Relaxed point defects in AgMg2AlSe4 (I-42m)

Each is one defect in a periodic cell, named by the atoms that it adds and removes. Nearby atoms may have rearranged, and its site needn't be the most stable one. Unless it was free, the lattice is the bulk crystal's, which may come from another functional.

Mg in place of one Se atom (Ag6Al6Mg13Se23, charge +2), relaxed in r2SCAN+rVV10:
48
Lattice="2.986 -8.958 -5.6436 2.986 8.958 -5.6436 8.958 -2.986 5.6436" pbc="T T T"
Mg 6.02 -3.117 -8.497
Mg 8.684 0.106 -8.311
Se 10.399 -1.456 -7.153
Se 4.679 4.567 -7.173
Se 4.757 -1.409 -7.073
Se 7.389 -4.668 -6.981
Mg 6.379 2.691 -6.377
Al 6.302 -0.056 -5.826
Al 11.82 -0.229 -5.738
Ag 3.06 2.954 -5.676
Al 6.043 -6.061 -5.598
Ag 9.077 -3.166 -5.583
Ag 3.333 -2.894 -5.47
Se 4.797 1.351 -4.417
Se 7.25 4.481 -4.435
Se 13.279 -1.468 -4.303
Se 7.487 -1.447 -4.3
Se 10.598 1.256 -4.257
Se 4.568 7.336 -4.267
Se 10.612 -4.735 -4.154
Se 7.308 -7.433 -4.094
Mg 2.214 -5.082 -4.068
Se 4.701 -4.75 -4.084
Mg 3.05 0.034 -2.924
Mg 8.898 5.922 -2.902
Mg 11.976 -3.075 -2.775
Mg 6.022 -2.933 -2.839
Mg 8.985 -0.087 -2.755
Mg 11.808 3.041 -2.813
Mg 8.996 -6.073 -2.706
Mg 5.985 2.903 -2.736
Se 7.62 -4.35 -1.401
Se 4.424 -1.531 -1.418
Se 1.687 1.561 -1.387
Se 10.24 4.362 -1.371
Se 10.406 -1.672 -1.344
Se 7.596 1.526 -1.348
Se 10.402 -7.678 -1.171
Al 2.979 -2.852 -0.097
Al 9.005 -3.02 0.025
Al 8.965 2.899 0.04
Ag 6.222 -5.928 0.122
Ag 5.981 0.004 0.129
Se 10.382 -4.458 1.39
Se 7.612 -1.676 1.428
Se 10.378 1.504 1.365
Mg 8.994 -0.053 2.87
Ag 8.973 -3.009 5.554

Mg in place of one Se atom (Ag6Al6Mg13Se23, charge -2, atomic moments summing to 0.7 μB), loosely relaxed in r2SCAN+rVV10:
48
Lattice="2.986 -8.958 -5.6436 2.986 8.958 -5.6436 8.958 -2.986 5.6436" pbc="T T T"
Ag 5.933 0.015 -11.042
Mg 5.982 -2.935 -8.417
Mg 6.348 0.377 -8.157
Se 7.417 -4.536 -7.059
Se 10.634 -1.424 -7.126
Se 4.519 4.672 -7.071
Se 4.687 -1.24 -6.937
Ag 7.758 1.845 -6.484
Al 6.014 -5.899 -5.676
Al 11.864 0.024 -5.66
Ag 8.925 -2.815 -5.631
Ag 3.162 2.971 -5.563
Al 5.954 5.872 -5.563
Al 6.244 0.259 -5.286
Se 10.354 1.457 -4.483
Se 7.442 4.36 -4.456
Se 7.536 -7.255 -4.442
Se 4.646 -4.404 -4.429
Se 10.631 -4.487 -4.283
Se 13.337 -1.177 -4.147
Se 4.732 7.399 -4.118
Se 7.329 -1.512 -3.98
Se 4.453 1.305 -3.977
Mg 8.988 -5.855 -2.854
Mg 9.022 0.005 -2.857
Mg 11.818 2.928 -2.95
Mg 6.006 2.978 -2.858
Mg 8.919 5.855 -2.948
Mg 11.982 -2.907 -2.781
Mg 6.209 -8.548 -2.655
Mg 3.31 -5.735 -2.672
Mg 5.988 -3.159 -2.628
Mg 2.864 -0.077 -2.623
Se 10.286 -7.59 -1.465
Se 7.671 1.648 -1.384
Se 10.396 4.417 -1.371
Se 4.338 -1.689 -1.31
Se 10.392 -1.552 -1.319
Se 1.533 1.649 -1.285
Se 7.597 -4.512 -1.215
Ag 11.847 -5.913 -0.163
Ag 6.077 -0.078 -0.101
Al 8.991 -3.01 -0.036
Al 9.013 3.042 0.008
Se 10.339 -4.379 1.407
Se 7.619 -1.645 1.384
Se 10.379 1.646 1.399
Mg 8.967 0.012 2.805

Mg in place of one Se atom (Ag6Al6Mg13Se23, charge -4), loosely relaxed in r2SCAN+rVV10:
48
Lattice="2.986 -8.958 -5.6436 2.986 8.958 -5.6436 8.958 -2.986 5.6436" pbc="T T T"
Ag 5.971 0.063 -10.874
Mg 6.015 -2.853 -8.444
Mg 6.39 0.444 -8.17
Se 7.386 -4.524 -7.054
Se 10.668 -1.493 -7.103
Se 4.454 4.712 -7.02
Se 4.653 -1.251 -6.943
Ag 7.807 1.94 -6.67
Al 5.974 -5.923 -5.699
Al 11.71 0.113 -5.653
Ag 8.874 -2.756 -5.6
Ag 3.215 2.93 -5.5
Al 6.042 5.754 -5.546
Al 6.353 0.347 -5.417
Se 7.508 -7.293 -4.494
Se 4.576 -4.428 -4.509
Se 10.272 1.584 -4.403
Se 7.566 4.283 -4.397
Se 10.608 -4.479 -4.275
Se 13.21 -1.048 -4.209
Se 4.854 7.28 -4.162
Se 7.301 -1.469 -3.935
Se 4.53 1.288 -3.928
Mg 8.934 -5.882 -2.902
Mg 11.794 2.968 -2.879
Mg 8.965 5.828 -2.9
Mg 12.056 -2.88 -2.835
Mg 9.033 0.014 -2.821
Mg 6.034 3.005 -2.806
Mg 5.965 -3.254 -2.699
Mg 6.21 -8.635 -2.597
Mg 3.199 -5.707 -2.636
Mg 2.903 -0.11 -2.643
Se 10.201 -7.599 -1.51
Se 4.357 -1.777 -1.358
Se 10.444 -1.553 -1.318
Se 1.514 1.6 -1.321
Se 7.675 1.638 -1.313
Se 10.433 4.46 -1.268
Se 7.611 -4.519 -1.233
Ag 11.813 -5.899 -0.32
Al 9.021 -3.021 -0.064
Ag 6.03 -0.143 -0.112
Al 9.025 3.055 0.052
Se 10.331 -4.399 1.404
Se 7.638 -1.665 1.374
Se 10.386 1.644 1.431
Mg 8.946 0.014 2.821

Mg in place of one Se atom (Ag6Al6Mg13Se23, charge +3, atomic moments summing to 0.3 μB), relaxed in r2SCAN+rVV10:
48
Lattice="2.986 -8.958 -5.6436 2.986 8.958 -5.6436 8.958 -2.986 5.6436" pbc="T T T"
Mg 6.029 -3.047 -8.508
Se 4.662 4.497 -7.244
Se 10.446 -1.549 -7.147
Se 4.738 -1.335 -7.103
Se 7.372 -4.587 -7.019
Mg 6.146 2.696 -6.114
Al 11.83 -0.209 -5.779
Al 6.047 -5.975 -5.636
Ag 9.035 -3.186 -5.564
Ag 3.367 -2.86 -5.472
Al 6.013 -0.158 -5.526
Se 7.189 4.467 -4.4
Se 4.513 7.306 -4.436
Se 13.25 -1.461 -4.326
Se 7.485 -1.445 -4.263
Se 10.541 1.23 -4.327
Se 4.642 1.387 -4.273
Se 7.472 -7.265 -4.207
Se 10.634 -4.683 -4.166
Mg 2.297 -5.134 -4.116
Se 4.745 -4.69 -4.102
Mg 6.3 -9.246 -3.329
Mg 11.784 2.97 -2.889
Mg 8.966 5.846 -2.875
Mg 6.059 -2.951 -2.775
Mg 11.937 -3.003 -2.787
Mg 2.938 -0.03 -2.798
Mg 9.081 -6.002 -2.654
Mg 8.994 -0.058 -2.741
Mg 5.98 2.907 -2.632
Se 7.639 -4.358 -1.355
Se 4.429 -1.558 -1.385
Se 10.291 4.293 -1.382
Se 10.387 -1.649 -1.324
Se 7.616 1.527 -1.327
Se 1.671 1.609 -1.348
Se 10.424 -7.66 -1.167
Al 2.943 -2.935 -0.181
Ag 11.935 0.042 -0.055
Al 9.016 -3.015 0.051
Ag 6.026 -0.031 0.137
Al 8.976 2.91 0.058
Ag 6.218 -5.814 0.253
Se 10.383 -4.484 1.395
Se 10.371 1.545 1.414
Se 7.618 -1.688 1.456
Mg 8.988 -0.04 2.871
Ag 8.891 -2.94 5.485

Mg in place of one Se atom (Ag6Al6Mg13Se23, charge +1, atomic moments summing to 0.4 μB), loosely relaxed in r2SCAN+rVV10:
48
Lattice="2.986 -8.958 -5.6436 2.986 8.958 -5.6436 8.958 -2.986 5.6436" pbc="T T T"
Mg 6.039 -3.079 -8.524
Mg 8.594 0.39 -7.974
Se 4.62 -1.521 -7.076
Se 10.393 -1.395 -7.12
Se 4.698 4.604 -7.101
Se 7.385 -4.688 -7.025
Mg 6.489 2.681 -6.464
Al 6.266 -0.189 -5.929
Al 11.841 -0.233 -5.696
Ag 3.064 2.926 -5.676
Al 6.044 -6.066 -5.607
Ag 9.044 -3.144 -5.616
Ag 3.203 -2.963 -5.468
Se 4.872 1.348 -4.492
Se 7.355 4.528 -4.433
Se 7.433 -1.486 -4.277
Se 13.319 -1.484 -4.271
Se 10.576 -4.74 -4.184
Se 10.665 1.296 -4.23
Se 7.276 -7.442 -4.088
Se 4.671 -4.747 -4.116
Se 4.663 7.42 -4.139
Mg 2.157 -5.061 -3.988
Mg 3.125 0.068 -2.948
Mg 8.88 5.974 -2.881
Mg 11.943 -3.089 -2.793
Mg 6.022 -3.006 -2.78
Mg 8.979 -0.072 -2.815
Mg 6.044 2.964 -2.817
Mg 11.836 3.085 -2.757
Mg 8.959 -6.074 -2.715
Se 10.385 -1.66 -1.365
Se 4.429 -1.53 -1.416
Se 7.596 1.54 -1.379
Se 1.701 1.551 -1.409
Se 7.62 -4.393 -1.324
Se 10.248 4.412 -1.338
Se 10.389 -7.691 -1.198
Ag 6.101 -6.407 -0.354
Al 8.997 -3.011 0.03
Al 3.02 -2.815 0.012
Ag 0.104 -0.063 -0.015
Al 8.961 2.91 0.02
Ag 5.966 0.036 0.132
Se 10.391 1.52 1.34
Se 10.388 -4.408 1.428
Se 7.617 -1.642 1.429
Mg 9.016 -0.035 2.865

Mg in place of one Se atom (Ag6Al6Mg13Se23, charge -1, atomic moments summing to 0.4 μB), loosely relaxed in r2SCAN+rVV10:
48
Lattice="2.986 -8.958 -5.6436 2.986 8.958 -5.6436 8.958 -2.986 5.6436" pbc="T T T"
Ag 5.917 0.025 -11.146
Mg 5.951 -2.987 -8.429
Mg 6.357 0.345 -8.172
Se 10.594 -1.421 -7.167
Se 7.423 -4.5 -7.051
Se 4.705 -1.252 -6.952
Se 4.607 4.63 -7.022
Ag 7.808 1.679 -6.527
Al 6.033 -5.861 -5.667
Al 11.841 0.014 -5.713
Ag 8.942 -2.801 -5.618
Ag 3.145 2.954 -5.6
Al 5.956 5.941 -5.549
Al 6.165 0.27 -5.258
Se 7.598 -7.213 -4.497
Se 10.439 1.433 -4.416
Se 7.398 4.42 -4.438
Se 10.627 -4.491 -4.278
Se 4.671 -4.407 -4.343
Se 13.286 -1.228 -4.218
Se 4.666 7.441 -4.103
Se 7.33 -1.47 -4.001
Se 4.432 1.332 -3.957
Mg 11.895 2.897 -2.898
Mg 8.937 5.854 -2.924
Mg 3.215 -5.85 -2.813
Mg 8.975 -5.832 -2.834
Mg 11.957 -2.91 -2.77
Mg 9.035 0.006 -2.835
Mg 5.998 2.99 -2.832
Mg 6.291 -8.496 -2.749
Mg 6.009 -3.072 -2.6
Mg 2.838 -0.05 -2.613
Se 10.284 -7.561 -1.449
Se 7.672 1.655 -1.402
Se 10.403 4.384 -1.385
Se 4.327 -1.632 -1.28
Se 10.372 -1.583 -1.301
Se 1.539 1.693 -1.268
Se 7.554 -4.511 -1.197
Ag 11.873 -5.958 -0.099
Ag 6.133 -0.084 -0.109
Al 8.967 -3.032 -0.006
Al 9.002 3.037 0.01
Se 10.351 -4.39 1.411
Se 7.622 -1.652 1.413
Se 10.364 1.622 1.377
Mg 8.953 0.027 2.819

Mg in place of one Se atom (Ag6Al6Mg13Se23, charge -3, atomic moments summing to 0.3 μB), loosely relaxed in r2SCAN+rVV10:
48
Lattice="2.986 -8.958 -5.6436 2.986 8.958 -5.6436 8.958 -2.986 5.6436" pbc="T T T"
Ag 5.908 0.023 -10.903
Mg 5.984 -2.891 -8.453
Mg 6.341 0.345 -8.153
Se 7.392 -4.529 -7.076
Se 10.626 -1.408 -7.127
Se 4.569 4.662 -7.061
Se 4.623 -1.303 -6.903
Ag 7.786 1.834 -6.541
Al 5.997 -5.91 -5.696
Ag 8.908 -2.798 -5.649
Al 11.75 0.116 -5.639
Ag 3.202 2.978 -5.556
Al 6.046 5.802 -5.532
Al 6.229 0.257 -5.34
Se 7.539 -7.258 -4.479
Se 4.635 -4.417 -4.451
Se 10.257 1.588 -4.467
Se 7.555 4.292 -4.435
Se 10.622 -4.473 -4.288
Se 13.23 -1.069 -4.178
Se 4.81 7.313 -4.146
Se 7.344 -1.475 -3.977
Se 4.478 1.31 -3.946
Mg 8.968 -5.847 -2.879
Mg 11.828 2.917 -2.902
Mg 8.933 5.856 -2.905
Mg 12.038 -2.896 -2.816
Mg 9.042 0.034 -2.837
Mg 6.031 2.998 -2.839
Mg 6.178 -8.556 -2.699
Mg 3.309 -5.798 -2.712
Mg 6.003 -3.17 -2.674
Mg 2.876 -0.09 -2.617
Se 10.225 -7.586 -1.493
Se 4.363 -1.727 -1.334
Se 10.432 -1.546 -1.324
Se 1.508 1.616 -1.278
Se 7.667 1.646 -1.341
Se 10.427 4.433 -1.321
Se 7.616 -4.487 -1.23
Ag 11.795 -5.937 -0.205
Ag 6.067 -0.114 -0.104
Al 9.015 -2.999 -0.041
Al 9.023 3.054 0.029
Se 10.323 -4.381 1.425
Se 7.631 -1.652 1.393
Se 10.375 1.635 1.41
Mg 8.953 0.014 2.832

Mg in place of one Ag atom (Ag5Al6Mg13Se24, charge +1), relaxed in r2SCAN+rVV10:
48
Lattice="2.986 -8.958 -5.6436 2.986 8.958 -5.6436 8.958 -2.986 5.6436" pbc="T T T"
Mg 5.964 -2.997 -8.431
Mg 5.981 3 -8.44
Se 7.327 -4.627 -7.028
Se 4.595 -1.37 -7.032
Se 10.564 -1.408 -7.027
Se 7.343 1.372 -7.026
Se 4.578 4.601 -7.032
Al 5.964 -5.977 -5.611
Ag 8.927 -3.003 -5.644
Al 5.968 -0.001 -5.634
Se 7.351 -7.361 -4.262
Se 4.579 -4.597 -4.261
Se 10.565 -4.592 -4.265
Se 7.341 -1.381 -4.259
Se 13.366 -1.427 -4.296
Se 10.574 1.347 -4.272
Se 4.592 1.382 -4.26
Se 7.321 4.605 -4.263
Se 4.547 7.395 -4.292
Mg 5.991 -8.946 -2.793
Mg 8.954 -5.97 -2.819
Mg 5.97 -2.989 -2.819
Mg 11.921 -3 -2.8
Mg 3.001 -0.013 -2.846
Mg 8.953 -0.012 -2.828
Mg 5.971 2.977 -2.818
Se 10.339 -7.587 -1.387
Se 7.577 -4.367 -1.382
Se 4.365 -1.598 -1.378
Se 10.334 -1.605 -1.386
Se 7.617 1.635 -1.395
Se 10.384 4.408 -1.356
Se 1.558 1.56 -1.349
Al 8.957 -8.968 -0.031
Ag 5.968 -5.973 -0.005
Ag 11.943 -5.962 -0.011
Al 2.984 -2.982 -0.027
Al 8.957 -2.987 -0.009
Ag 5.998 0.018 -0.018
Ag 11.942 -0.013 -0.01
Al 8.964 2.99 0.025
Mg 11.942 5.969 -0.002
Se 10.331 -4.36 1.382
Se 7.585 -1.607 1.378
Se 10.355 1.615 1.384
Mg 8.963 -5.991 2.781
Mg 5.961 -2.978 2.783
Mg 8.949 0.019 2.795

Al in place of one Se atom (Ag6Al7Mg12Se23, charge +1), relaxed in r2SCAN+rVV10:
48
Lattice="2.986 -8.958 -5.6436 2.986 8.958 -5.6436 8.958 -2.986 5.6436" pbc="T T T"
Mg 5.948 -2.917 -8.444
Se 7.387 -4.536 -7.118
Se 10.473 -1.382 -7.125
Se 4.622 4.467 -7.071
Se 4.614 -1.303 -6.994
Al 7.415 1.535 -6.534
Al 6.012 -5.898 -5.749
Al 5.949 5.881 -5.658
Ag 8.918 -2.984 -5.623
Ag 14.876 -3.027 -5.619
Ag 3.03 3.001 -5.532
Al 5.833 -0.018 -5.353
Se 7.476 -7.237 -4.428
Se 4.675 -4.458 -4.402
Se 10.434 1.305 -4.367
Se 7.337 4.388 -4.367
Se 10.63 -4.521 -4.308
Se 13.269 -1.358 -4.291
Se 4.623 7.333 -4.275
Se 7.319 -1.469 -4.155
Se 4.37 1.293 -4.016
Mg 2.999 -5.796 -3.162
Mg 6.157 -8.887 -3.111
Mg 9.057 -5.935 -2.904
Mg 11.882 2.865 -2.859
Mg 8.905 5.88 -2.866
Mg 11.944 -2.952 -2.768
Mg 8.924 -0.087 -2.768
Mg 5.921 2.878 -2.795
Mg 5.958 -3.032 -2.73
Mg 2.815 -0.103 -2.617
Se 7.758 -4.291 -1.456
Se 10.301 -7.588 -1.417
Se 7.622 1.607 -1.389
Se 10.355 4.331 -1.426
Se 4.352 -1.67 -1.309
Se 10.392 -1.564 -1.298
Se 1.526 1.649 -1.302
Ag 6.189 -5.845 -0.166
Al 8.904 -8.991 -0.102
Ag 11.886 -5.912 -0.101
Ag 6.059 -0.052 -0.052
Al 8.984 2.996 -0.004
Al 9.027 -2.964 0.066
Se 10.304 -4.44 1.436
Se 7.567 -1.655 1.418
Se 10.343 1.644 1.409
Mg 8.95 0.007 2.802

Al in place of one Se atom (Ag6Al7Mg12Se23, charge +3), relaxed in r2SCAN+rVV10:
48
Lattice="2.986 -8.958 -5.6436 2.986 8.958 -5.6436 8.958 -2.986 5.6436" pbc="T T T"
Mg 6.016 -3.017 -8.474
Se 10.446 -1.558 -7.179
Se 4.797 4.327 -7.216
Se 4.781 -1.238 -7.098
Se 7.391 -4.545 -7
Al 6.372 2.636 -6.154
Al 11.819 -0.208 -5.802
Al 6.047 -5.937 -5.644
Al 6.015 0.044 -5.552
Ag 9.016 -3.111 -5.518
Ag 3.369 -2.767 -5.497
Se 4.513 7.263 -4.464
Se 13.234 -1.463 -4.354
Se 7.177 4.403 -4.39
Se 7.459 -1.325 -4.302
Se 10.516 1.224 -4.348
Se 7.44 -7.224 -4.178
Mg 2.357 -5.17 -4.184
Se 10.631 -4.651 -4.166
Se 4.764 -4.602 -4.152
Se 4.572 1.395 -4.185
Mg 6.346 -9.293 -3.422
Mg 11.781 2.9 -2.885
Mg 11.94 -2.981 -2.773
Mg 6.088 -2.886 -2.808
Mg 2.918 -0.052 -2.754
Mg 8.999 5.813 -2.843
Mg 9.082 -5.973 -2.651
Mg 8.992 -0.056 -2.718
Mg 5.944 2.882 -2.593
Se 4.425 -1.582 -1.351
Se 10.321 4.247 -1.366
Se 7.59 -4.366 -1.348
Se 10.361 -1.668 -1.294
Se 7.605 1.519 -1.292
Se 1.664 1.625 -1.329
Se 10.421 -7.649 -1.174
Al 2.956 -2.993 -0.169
Ag 6.065 -6.006 0.017
Ag 11.948 0.01 -0.023
Al 8.982 -3.044 0.076
Al 8.968 2.906 0.085
Ag 5.972 -0.001 0.183
Se 10.356 -4.511 1.432
Se 10.382 1.552 1.431
Se 7.592 -1.688 1.46
Mg 8.985 -0.042 2.866
Ag 8.9 -2.951 5.491

Al in place of one Se atom (Ag6Al7Mg12Se23, charge -1), relaxed in r2SCAN+rVV10:
48
Lattice="2.986 -8.958 -5.6436 2.986 8.958 -5.6436 8.958 -2.986 5.6436" pbc="T T T"
Mg 5.95 -2.886 -8.448
Se 7.334 -4.554 -7.089
Se 10.564 -1.515 -7.113
Se 4.613 -1.304 -6.989
Se 4.404 4.754 -6.957
Al 7.15 1.819 -6.831
Al 5.926 -5.925 -5.726
Al 11.925 -0.147 -5.706
Ag 8.9 -2.961 -5.606
Ag 3.052 2.945 -5.551
Al 5.909 5.958 -5.561
Ag 3.052 8.833 -5.599
Al 6.005 0.048 -5.471
Se 7.405 -7.316 -4.477
Se 7.334 4.338 -4.509
Se 4.536 -4.499 -4.424
Se 13.361 -1.423 -4.329
Se 10.578 -4.558 -4.248
Se 10.679 1.194 -4.151
Se 7.278 -1.507 -4.101
Se 4.451 1.284 -4.063
Se 4.712 7.452 -4.089
Mg 8.852 5.824 -3.001
Mg 8.889 -5.941 -2.913
Mg 2.805 -5.726 -2.926
Mg 5.916 2.964 -2.858
Mg 11.987 -2.943 -2.798
Mg 8.917 -0.081 -2.807
Mg 11.835 3.049 -2.841
Mg 6.159 -8.69 -2.681
Mg 5.879 -3.129 -2.745
Mg 2.853 -0.073 -2.7
Se 10.208 -7.616 -1.465
Se 1.5 1.635 -1.389
Se 7.603 1.638 -1.425
Se 10.271 4.42 -1.396
Se 7.578 -4.418 -1.329
Se 4.3 -1.675 -1.342
Se 10.357 -1.602 -1.335
Ag 6.567 -6.861 -0.705
Ag 11.85 -5.947 -0.225
Ag 6.03 -0.062 -0.131
Al 8.972 -3.006 -0.009
Al 8.942 3.01 0
Se 10.315 -4.412 1.367
Se 7.552 -1.657 1.362
Se 10.328 1.655 1.392
Mg 8.902 0.023 2.768

Al in place of one Se atom (Ag6Al7Mg12Se23, charge -3), relaxed in r2SCAN+rVV10:
48
Lattice="2.986 -8.958 -5.6436 2.986 8.958 -5.6436 8.958 -2.986 5.6436" pbc="T T T"
Mg 6.723 -1.871 -7.775
Al 7.266 0.908 -7.336
Se 7.247 -4.462 -7.19
Se 10.601 -1.578 -7.202
Se 4.55 4.443 -7.105
Se 4.283 -1.478 -6.92
Al 5.944 -5.882 -5.76
Ag 8.801 -2.875 -5.683
Al 11.723 -0.056 -5.74
Al 5.686 0.087 -5.67
Al 6.058 5.686 -5.731
Se 7.479 -7.279 -4.552
Se 4.78 7.144 -4.474
Se 4.58 -4.511 -4.367
Se 10.504 -4.535 -4.354
Se 10.414 1.408 -4.359
Se 7.503 4.297 -4.434
Ag 3.76 -8.235 -4.265
Se 13.105 -1.301 -4.332
Se 7.192 -1.347 -4.198
Se 4.374 1.363 -4.065
Mg 6.224 -9.031 -3.116
Mg 3.035 -6.024 -2.887
Mg 8.936 -5.953 -2.937
Mg 11.929 -2.981 -2.861
Mg 8.901 -0.02 -2.876
Mg 5.916 3.029 -2.86
Mg 9.01 5.706 -2.875
Mg 6.008 -3.079 -2.843
Mg 11.833 2.87 -2.781
Mg 2.838 -0.061 -2.628
Se 10.151 -7.667 -1.501
Se 7.621 -4.413 -1.389
Se 4.358 -1.76 -1.447
Se 10.307 -1.593 -1.381
Se 7.572 1.633 -1.432
Se 10.422 4.342 -1.27
Se 1.448 1.59 -1.24
Ag 5.912 -6.44 -0.806
Ag 6.04 -0.135 -0.174
Ag 11.641 -6.112 -0.017
Al 8.966 -3.007 -0.006
Al 8.973 2.961 0.016
Ag 11.812 0.081 0.14
Se 7.554 -1.675 1.38
Se 10.24 -4.401 1.47
Se 10.282 1.711 1.516
Mg 8.943 0.004 2.792

Al in place of one Se atom (Ag6Al7Mg12Se23, charge +2, atomic moments summing to 0.4 μB), loosely relaxed in r2SCAN+rVV10:
48
Lattice="2.986 -8.958 -5.6436 2.986 8.958 -5.6436 8.958 -2.986 5.6436" pbc="T T T"
Mg 5.968 -3.011 -8.424
Se 10.471 -1.563 -7.182
Se 4.831 4.238 -7.196
Se 4.676 -1.264 -7.078
Se 7.383 -4.557 -6.997
Al 6.847 2.487 -6.628
Al 11.806 -0.192 -5.794
Al 5.973 5.81 -5.735
Al 6.05 -5.928 -5.617
Al 5.856 0.205 -5.597
Ag 3.01 3.029 -5.603
Ag 8.907 -2.991 -5.513
Ag 3.306 -2.793 -5.469
Se 13.22 -1.469 -4.354
Se 10.525 1.269 -4.36
Se 4.521 7.172 -4.437
Se 7.336 -1.222 -4.34
Se 7.273 4.342 -4.337
Mg 2.355 -5.182 -4.16
Se 10.578 -4.603 -4.238
Se 7.424 -7.219 -4.132
Se 4.767 -4.586 -4.121
Se 4.401 1.344 -4.083
Mg 6.44 -9.4 -3.533
Mg 8.979 5.748 -2.864
Mg 11.891 -2.981 -2.778
Mg 6.066 -2.807 -2.798
Mg 8.945 -0.029 -2.778
Mg 11.867 2.832 -2.807
Mg 9.106 -5.948 -2.667
Mg 5.892 2.865 -2.694
Mg 2.895 -0.092 -2.638
Se 7.697 -4.236 -1.418
Se 10.34 4.215 -1.368
Se 10.367 -1.579 -1.307
Se 7.565 1.533 -1.311
Se 10.418 -7.634 -1.17
Se 4.405 -1.623 -1.232
Se 1.623 1.619 -1.237
Ag 6.222 -5.961 -0.181
Ag 11.881 5.934 -0.08
Al 9.035 -2.976 0.089
Al 8.935 2.915 0.066
Ag 6.004 0.024 0.226
Se 10.333 1.573 1.448
Se 10.336 -4.489 1.475
Se 7.604 -1.686 1.501
Mg 8.996 -0.045 2.902

Al in place of one Se atom (Ag6Al7Mg12Se23, charge -2, atomic moments summing to 0.3 μB), relaxed in r2SCAN+rVV10:
48
Lattice="2.986 -8.958 -5.6436 2.986 8.958 -5.6436 8.958 -2.986 5.6436" pbc="T T T"
Mg 5.924 -3.007 -8.483
Al 7.38 1.205 -7.29
Se 7.342 -4.649 -7.126
Se 4.481 -1.451 -7.062
Se 10.542 -1.473 -7.09
Se 4.496 4.538 -7.113
Al 5.956 -5.984 -5.693
Ag 8.856 -2.991 -5.666
Al 5.986 -0.078 -5.687
Al 11.752 0.045 -5.682
Al 5.926 5.779 -5.671
Ag 3.044 2.909 -5.592
Se 4.622 -4.399 -4.519
Se 10.314 1.511 -4.46
Se 7.491 -7.321 -4.431
Se 4.553 7.154 -4.383
Se 10.586 -4.58 -4.319
Ag 3.793 -8.097 -4.151
Se 7.291 -1.476 -4.165
Se 13.164 -1.158 -4.241
Se 4.525 1.221 -4.178
Se 7.363 4.535 -4.213
Mg 6.155 -9.138 -3.162
Mg 8.969 -5.934 -2.889
Mg 3.18 -5.734 -2.874
Mg 11.992 -2.944 -2.888
Mg 8.975 -0.029 -2.918
Mg 5.955 2.878 -2.875
Mg 11.774 2.918 -2.864
Mg 5.966 -3.126 -2.776
Mg 2.912 -0.061 -2.687
Mg 9.011 5.839 -2.735
Se 10.213 -7.638 -1.476
Se 4.327 -1.746 -1.368
Se 10.349 -1.607 -1.4
Se 7.613 1.558 -1.416
Se 7.652 -4.396 -1.35
Se 1.487 1.506 -1.219
Se 10.428 4.357 -1.241
Ag 5.382 -5.733 -0.688
Ag 11.686 -5.927 -0.162
Ag 6.028 -0.136 -0.107
Al 8.991 -2.981 0.002
Al 8.977 2.948 -0.02
Se 7.567 -1.673 1.411
Se 10.289 1.514 1.404
Se 10.278 -4.382 1.452
Mg 8.936 -0.076 2.891

Al in place of one Ag atom (Ag5Al7Mg12Se24, charge +2), loosely relaxed in r2SCAN+rVV10:
48
Lattice="2.986 -8.958 -5.6436 2.986 8.958 -5.6436 8.958 -2.986 5.6436" pbc="T T T"
Mg 5.923 -2.987 -8.4
Mg 8.964 0.051 -8.403
Mg 6.001 2.979 -8.401
Se 7.251 -4.679 -7.035
Se 4.593 -1.364 -6.996
Se 10.531 -1.437 -7.024
Se 7.348 1.384 -6.96
Se 4.569 4.596 -7.029
Ag 8.854 -3.042 -5.663
Ag 2.991 2.951 -5.652
Al 5.933 -5.999 -5.552
Al 5.961 -0.001 -5.588
Ag 8.958 3.007 -5.59
Se 13.459 -1.53 -4.366
Se 4.446 7.494 -4.35
Se 7.357 -7.391 -4.273
Se 10.552 -4.579 -4.279
Se 10.634 1.309 -4.272
Se 4.548 -4.605 -4.242
Se 7.337 -1.395 -4.24
Se 4.58 1.389 -4.224
Se 7.273 4.667 -4.239
Mg 2.997 -0.049 -2.857
Mg 8.948 -5.975 -2.827
Mg 5.965 -3.001 -2.805
Mg 11.926 -3.041 -2.79
Mg 8.975 -0.026 -2.846
Mg 5.964 2.993 -2.805
Se 10.351 -7.6 -1.407
Se 7.57 -4.389 -1.377
Se 4.383 -1.567 -1.365
Se 10.36 -1.607 -1.408
Se 7.707 1.709 -1.446
Se 1.46 1.462 -1.284
Se 10.483 4.505 -1.303
Al 8.965 -8.991 -0.088
Al 2.976 -2.954 -0.07
Ag 6.07 0.092 -0.081
Ag 11.934 -5.97 -0.016
Al 8.968 -2.988 -0.047
Al 8.991 3.01 0.07
Se 7.589 -1.593 1.32
Se 10.333 -4.355 1.355
Se 10.375 1.606 1.389
Mg 5.97 -2.923 2.75
Mg 9.006 -5.989 2.753
Mg 8.927 0.004 2.763
Al 8.955 -2.992 5.635
